Relaxed structures from a DFT study of the bcc Ta(110) / L12 Al3Sc(111) junction

They can include metastable forms and reference structures, such as a clean host or a free molecule. Learned potentials proposed many of the starting structures, and made any amorphous part.

The stack (87 Al, 29 Sc and 115 Ta atoms), relaxed in r2SCAN under constraints:
231
Lattice="11.6796 0 0 3.2959 15.0338 0 0 0 35" pbc="T T F"
Ta 1.595 0.327 6.5
Ta 4.785 0.98 6.5
Ta 7.975 1.634 6.5
Ta 11.166 2.288 6.5
Ta 2.676 2.941 6.5
Ta 5.866 3.595 6.5
Ta 9.056 4.249 6.5
Ta 12.247 4.902 6.5
Ta 3.757 5.556 6.5
Ta 6.947 6.21 6.5
Ta 10.137 6.863 6.5
Ta 1.648 7.517 6.5
Ta 4.838 8.171 6.5
Ta 8.028 8.824 6.5
Ta 11.218 9.478 6.5
Ta 2.729 10.131 6.5
Ta 5.919 10.785 6.5
Ta 9.109 11.439 6.5
Ta 12.299 12.092 6.5
Ta 3.81 12.746 6.5
Ta 7 13.4 6.5
Ta 10.19 14.053 6.5
Ta 13.38 14.707 6.5
Ta 0 0 8.853
Ta 3.19 0.654 8.853
Ta 6.38 1.307 8.853
Ta 9.57 1.961 8.853
Ta 1.081 2.615 8.853
Ta 4.271 3.268 8.853
Ta 7.461 3.922 8.853
Ta 10.651 4.575 8.853
Ta 2.162 5.229 8.853
Ta 5.352 5.883 8.853
Ta 8.542 6.536 8.853
Ta 11.732 7.19 8.853
Ta 3.243 7.844 8.853
Ta 6.433 8.497 8.853
Ta 9.623 9.151 8.853
Ta 12.813 9.805 8.853
Ta 4.324 10.458 8.853
Ta 7.514 11.112 8.853
Ta 10.704 11.766 8.853
Ta 13.895 12.419 8.853
Ta 5.405 13.073 8.853
Ta 8.595 13.726 8.853
Ta 11.785 14.38 8.853
Ta 1.598 0.333 11.167
Ta 4.801 0.982 11.197
Ta 7.978 1.642 11.228
Ta 11.159 2.3 11.215
Ta 2.678 2.95 11.186
Ta 5.879 3.595 11.204
Ta 9.053 4.236 11.213
Ta 12.237 4.903 11.209
Ta 3.756 5.562 11.19
Ta 6.953 6.197 11.193
Ta 10.132 6.847 11.209
Ta 13.317 7.506 11.202
Ta 4.84 8.163 11.194
Ta 8.021 8.822 11.184
Ta 11.208 9.464 11.177
Ta 2.724 10.119 11.17
Ta 5.916 10.783 11.179
Ta 9.115 11.436 11.188
Ta 12.293 12.099 11.169
Ta 3.806 12.747 11.176
Ta 7.012 13.398 11.183
Ta 10.2 14.069 11.195
Ta 13.376 14.719 11.185
Ta 0.013 0.035 13.495
Ta 3.226 0.639 13.493
Ta 1.095 2.644 13.538
Ta 4.281 3.26 13.529
Ta 5.345 5.881 13.522
Ta 6.428 8.492 13.541
Ta 9.588 9.134 13.522
Ta 12.79 9.792 13.481
Ta 4.315 10.446 13.489
Ta 7.496 11.107 13.518
Ta 10.719 11.763 13.524
Ta 13.889 12.431 13.495
Ta 5.4 13.073 13.51
Ta 8.631 13.708 13.528
Ta 11.798 14.403 13.542
Ta 6.417 1.304 13.604
Ta 9.574 1.979 13.629
Ta 7.492 3.916 13.606
Ta 10.646 4.583 13.612
Ta 2.153 5.242 13.578
Ta 8.527 6.519 13.557
Ta 11.74 7.176 13.565
Ta 3.206 7.838 13.562
Ta 2.646 10.177 15.746
Ta 1.703 0.373 15.777
Ta 2.761 2.99 15.804
Ta 5.798 3.562 15.832
Ta 10.028 6.858 15.776
Ta 4.819 8.243 15.835
Ta 11.179 9.407 15.811
Ta 9.155 11.397 15.806
Ta 12.345 12.095 15.807
Ta 3.764 12.789 15.788
Ta 7.009 13.325 15.828
Ta 13.447 14.767 15.822
Ta 4.779 0.884 15.933
Ta 11.327 2.326 15.874
Ta 3.809 5.614 15.856
Ta 6.885 6.176 15.859
Ta 7.957 8.844 15.94
Ta 5.872 10.838 15.897
Ta 10.235 13.972 15.908
Ta 12.247 4.956 15.969
Ta 7.917 1.613 16.052
Ta 9.085 4.234 16.07
Ta 1.681 7.527 16.06
Al 9.818 2.196 18.106
Al 9.575 9.598 18.136
Al 12.599 9.745 18.073
Al 3.866 9.758 18.121
Al 10.857 12.068 18.108
Al 5.208 12.432 18.114
Al 12.085 14.665 18.136
Al 3.505 14.883 18.065
Al 6.518 14.938 18.139
Al 4.787 2.427 18.184
Al 6.935 4.369 18.173
Al 8.206 6.916 18.154
Al 6.558 9.55 18.243
Sc 1.597 2.447 18.3
Al 2.224 5.574 18.277
Sc 5.094 6.896 18.323
Sc 11.194 7.1 18.289
Sc 8.007 12.191 18.332
Sc 13.917 12.299 18.292
Al 9.341 14.984 18.287
Al 3.387 1.454 20.517
Sc 10.783 3.872 20.457
Al 5.094 8.839 20.54
Sc 2.195 8.884 20.531
Al 10.969 8.887 20.548
Al 12.414 11.369 20.548
Al 9.15 1.346 20.558
Al 0.395 1.379 20.618
Al 6.313 1.434 20.559
Al 7.882 3.811 20.612
Sc 4.94 3.95 20.567
Al 6.577 6.313 20.608
Al 9.458 6.36 20.581
Sc 8.026 8.831 20.571
Al 9.509 11.331 20.56
Al 3.703 11.397 20.566
Al 6.546 11.371 20.591
Al 8.038 13.943 20.598
Sc 10.908 13.854 20.598
Al 13.862 13.943 20.576
Sc 5.128 13.96 20.551
Al 2.007 3.932 20.672
Al 3.555 6.388 20.663
Al 12.349 6.374 20.7
Al 7.739 0.539 22.947
Sc 10.664 0.529 22.945
Al 1.906 0.56 22.937
Sc 4.82 0.551 22.936
Al 3.452 3.05 22.947
Al 6.377 3.049 22.945
Al 9.296 3.031 22.929
Al 6.518 8.039 22.947
Al 9.462 8.041 22.932
Sc 5.106 10.549 22.929
Al 8.023 10.544 22.949
Sc 10.949 10.561 22.92
Al 13.872 10.565 22.933
Al 3.695 13.068 22.946
Al 12.192 3.046 22.959
Al 5.006 5.545 22.973
Sc 7.932 5.548 22.96
Al 10.834 5.527 22.958
Sc 2.081 5.559 23.004
Al 3.59 8.066 22.956
Al 12.363 8.067 22.961
Al 6.598 13.074 22.95
Al 9.512 13.06 22.954
Al 12.44 13.062 22.956
Sc 1.978 2.21 25.32
Al 4.898 2.21 25.32
Sc 7.818 2.21 25.32
Al 10.738 2.21 25.32
Al 3.5 4.716 25.32
Al 6.42 4.716 25.32
Al 9.34 4.716 25.32
Al 12.26 4.716 25.32
Al 2.103 7.221 25.32
Sc 5.023 7.221 25.32
Al 7.943 7.221 25.32
Sc 10.863 7.221 25.32
Al 3.626 9.727 25.32
Al 6.546 9.727 25.32
Al 9.466 9.727 25.32
Al 12.386 9.727 25.32
Al 5.148 12.233 25.32
Sc 8.068 12.233 25.32
Al 10.988 12.233 25.32
Sc 13.908 12.233 25.32
Al 3.751 14.738 25.32
Al 6.671 14.738 25.32
Al 9.591 14.738 25.32
Al 12.511 14.738 25.32
Al 0.498 1.375 27.674
Al 3.418 1.375 27.674
Al 6.338 1.375 27.674
Al 9.258 1.375 27.674
Al 2.021 3.881 27.674
Sc 4.941 3.881 27.674
Al 7.861 3.881 27.674
Sc 10.78 3.881 27.674
Al 3.543 6.386 27.674
Al 6.463 6.386 27.674
Al 9.383 6.386 27.674
Al 12.303 6.386 27.674
Sc 2.146 8.892 27.674
Al 5.066 8.892 27.674
Sc 7.986 8.892 27.674
Al 10.906 8.892 27.674
Al 3.669 11.398 27.674
Al 6.589 11.398 27.674
Al 9.509 11.398 27.674
Al 12.428 11.398 27.674
Sc 5.191 13.903 27.674
Al 8.111 13.903 27.674
Sc 11.031 13.903 27.674
Al 13.951 13.903 27.674

One of the parted halves (115 Ta atoms), relaxed in r2SCAN with the first 46 atoms held:
115
Lattice="11.6796 0 0 3.2959 15.0338 0 0 0 35" pbc="T T F"
Ta 1.595 0.327 6.5
Ta 4.785 0.98 6.5
Ta 7.975 1.634 6.5
Ta 11.166 2.288 6.5
Ta 2.676 2.941 6.5
Ta 5.866 3.595 6.5
Ta 9.056 4.249 6.5
Ta 12.247 4.902 6.5
Ta 3.757 5.556 6.5
Ta 6.947 6.21 6.5
Ta 10.137 6.863 6.5
Ta 1.648 7.517 6.5
Ta 4.838 8.171 6.5
Ta 8.028 8.824 6.5
Ta 11.218 9.478 6.5
Ta 2.729 10.131 6.5
Ta 5.919 10.785 6.5
Ta 9.109 11.439 6.5
Ta 12.299 12.092 6.5
Ta 3.81 12.746 6.5
Ta 7 13.4 6.5
Ta 10.19 14.053 6.5
Ta 13.38 14.707 6.5
Ta 0 0 8.853
Ta 3.19 0.654 8.853
Ta 6.38 1.307 8.853
Ta 9.57 1.961 8.853
Ta 1.081 2.615 8.853
Ta 4.271 3.268 8.853
Ta 7.461 3.922 8.853
Ta 10.651 4.575 8.853
Ta 2.162 5.229 8.853
Ta 5.352 5.883 8.853
Ta 8.542 6.536 8.853
Ta 11.732 7.19 8.853
Ta 3.243 7.844 8.853
Ta 6.433 8.497 8.853
Ta 9.623 9.151 8.853
Ta 12.813 9.805 8.853
Ta 4.324 10.458 8.853
Ta 7.514 11.112 8.853
Ta 10.704 11.766 8.853
Ta 13.895 12.419 8.853
Ta 5.405 13.073 8.853
Ta 8.595 13.726 8.853
Ta 11.785 14.38 8.853
Ta 1.595 0.326 11.186
Ta 4.785 0.981 11.186
Ta 7.976 1.634 11.187
Ta 11.165 2.287 11.186
Ta 2.677 2.941 11.186
Ta 5.866 3.596 11.187
Ta 9.056 4.249 11.186
Ta 12.247 4.901 11.186
Ta 3.757 5.556 11.186
Ta 6.947 6.21 11.186
Ta 10.137 6.863 11.187
Ta 1.648 7.517 11.186
Ta 4.838 8.17 11.186
Ta 8.028 8.824 11.187
Ta 11.218 9.478 11.186
Ta 2.729 10.131 11.186
Ta 5.919 10.784 11.187
Ta 9.109 11.439 11.186
Ta 12.3 12.093 11.186
Ta 3.81 12.746 11.187
Ta 7 13.399 11.186
Ta 10.19 14.053 11.186
Ta 13.381 14.707 11.186
Ta 0 0 13.538
Ta 3.191 0.653 13.538
Ta 6.381 1.307 13.538
Ta 9.57 1.961 13.538
Ta 1.081 2.614 13.537
Ta 4.272 3.267 13.538
Ta 7.462 3.921 13.539
Ta 10.652 4.575 13.538
Ta 2.162 5.228 13.538
Ta 5.352 5.883 13.539
Ta 8.542 6.536 13.538
Ta 11.732 7.189 13.538
Ta 3.243 7.843 13.539
Ta 6.433 8.498 13.538
Ta 9.624 9.15 13.538
Ta 12.814 9.804 13.538
Ta 4.324 10.458 13.538
Ta 7.514 11.111 13.538
Ta 10.704 11.765 13.538
Ta 13.895 12.42 13.538
Ta 5.405 13.073 13.538
Ta 8.595 13.726 13.538
Ta 11.785 14.379 13.538
Ta 1.595 0.328 15.79
Ta 4.786 0.981 15.79
Ta 7.975 1.636 15.79
Ta 11.166 2.289 15.79
Ta 2.676 2.94 15.79
Ta 5.866 3.594 15.79
Ta 9.057 4.249 15.79
Ta 12.248 4.902 15.79
Ta 3.757 5.557 15.79
Ta 6.947 6.211 15.79
Ta 10.137 6.864 15.79
Ta 1.647 7.515 15.79
Ta 4.839 8.17 15.79
Ta 8.029 8.825 15.791
Ta 11.219 9.477 15.791
Ta 2.729 10.131 15.79
Ta 5.917 10.785 15.79
Ta 9.109 11.437 15.79
Ta 12.301 12.092 15.79
Ta 3.81 12.748 15.791
Ta 7 13.398 15.79
Ta 10.191 14.05 15.79
Ta 13.379 14.707 15.79

One of the parted halves (90 Al and 30 Sc atoms), relaxed in r2SCAN with the first 48 atoms held:
120
Lattice="11.6796 0 0 3.2959 15.0338 0 0 0 35" pbc="T T F"
Sc 1.44 0.147 25.452
Al 4.36 0.147 25.452
Sc 7.28 0.147 25.452
Al 10.2 0.147 25.452
Al 2.963 2.653 25.452
Al 5.883 2.653 25.452
Al 8.803 2.653 25.452
Al 11.723 2.653 25.452
Al 1.566 5.158 25.452
Sc 4.486 5.158 25.452
Al 7.406 5.158 25.452
Sc 10.325 5.158 25.452
Al 3.088 7.664 25.452
Al 6.008 7.664 25.452
Al 8.928 7.664 25.452
Al 11.848 7.664 25.452
Al 4.611 10.17 25.452
Sc 7.531 10.17 25.452
Al 10.451 10.17 25.452
Sc 13.371 10.17 25.452
Al 3.214 12.675 25.452
Al 6.134 12.675 25.452
Al 9.053 12.675 25.452
Al 11.973 12.675 25.452
Al 1.483 1.818 27.806
Sc 4.403 1.818 27.806
Al 7.323 1.818 27.806
Sc 10.243 1.818 27.806
Al 3.006 4.323 27.806
Al 5.926 4.323 27.806
Al 8.846 4.323 27.806
Al 11.766 4.323 27.806
Sc 1.609 6.829 27.806
Al 4.529 6.829 27.806
Sc 7.448 6.829 27.806
Al 10.368 6.829 27.806
Al 3.131 9.335 27.806
Al 6.051 9.335 27.806
Al 8.971 9.335 27.806
Al 11.891 9.335 27.806
Sc 4.654 11.84 27.806
Al 7.574 11.84 27.806
Sc 10.494 11.84 27.806
Al 13.414 11.84 27.806
Al 3.257 14.346 27.806
Al 6.176 14.346 27.806
Al 9.096 14.346 27.806
Al 12.016 14.346 27.806
Al 4.34 0.114 18.249
Al 10.18 0.114 18.249
Al 2.924 2.661 18.247
Al 8.764 2.661 18.247
Al 1.545 5.125 18.249
Al 7.384 5.125 18.25
Al 5.969 7.673 18.248
Al 11.809 7.673 18.247
Al 4.59 10.136 18.249
Al 10.43 10.136 18.25
Al 3.175 12.684 18.246
Al 9.015 12.684 18.247
Al 5.909 2.676 18.267
Al 11.748 2.676 18.266
Al 3.114 7.688 18.267
Al 8.953 7.687 18.266
Al 6.159 12.699 18.267
Al 12 12.699 18.266
Sc 1.423 0.145 18.404
Sc 7.262 0.146 18.404
Sc 4.467 5.157 18.404
Sc 10.307 5.157 18.404
Sc 7.513 10.168 18.404
Sc 13.352 10.168 18.404
Al 1.478 1.842 20.692
Sc 4.397 1.815 20.745
Al 7.318 1.842 20.692
Sc 10.236 1.815 20.745
Al 2.972 4.306 20.69
Al 5.939 4.311 20.691
Al 8.812 4.306 20.691
Al 11.779 4.311 20.691
Sc 1.602 6.826 20.745
Sc 7.442 6.826 20.745
Al 4.523 6.853 20.692
Al 10.363 6.854 20.692
Al 3.145 9.322 20.691
Al 6.017 9.317 20.691
Al 8.984 9.322 20.691
Al 11.857 9.317 20.691
Sc 4.648 11.837 20.745
Sc 10.488 11.838 20.745
Al 7.569 11.865 20.692
Al 13.409 11.865 20.692
Al 3.222 14.329 20.69
Al 6.19 14.334 20.691
Al 9.062 14.329 20.691
Al 12.03 14.334 20.691
Al 2.914 0.979 23.085
Al 5.842 0.979 23.085
Al 8.753 0.979 23.085
Al 11.681 0.979 23.085
Sc 1.521 3.488 23.075
Al 4.441 3.492 23.084
Sc 7.361 3.488 23.075
Al 10.28 3.492 23.085
Al 3.047 5.99 23.085
Al 5.959 5.99 23.085
Al 8.887 5.99 23.085
Al 11.799 5.99 23.085
Sc 4.566 8.499 23.075
Al 7.486 8.503 23.085
Sc 10.406 8.499 23.075
Al 13.326 8.503 23.085
Al 3.164 11.002 23.085
Al 6.092 11.002 23.085
Al 9.004 11.002 23.085
Al 11.932 11.002 23.085
Al 4.691 13.515 23.084
Sc 7.611 13.51 23.075
Al 10.531 13.515 23.085
Sc 13.451 13.51 23.075
